Relaxed crystal structures

MnF2 (P-31m), relaxed in PBE:
{"group": "P-31m", "cell": {"a": 5.443, "c": 4.636}, "sites": [["Mn", "1a", 0, 0, 0], ["Mn", "2d", "1/3", "2/3", 0.5], ["F", "6k", 0.3297, 0, 0.2592]]}
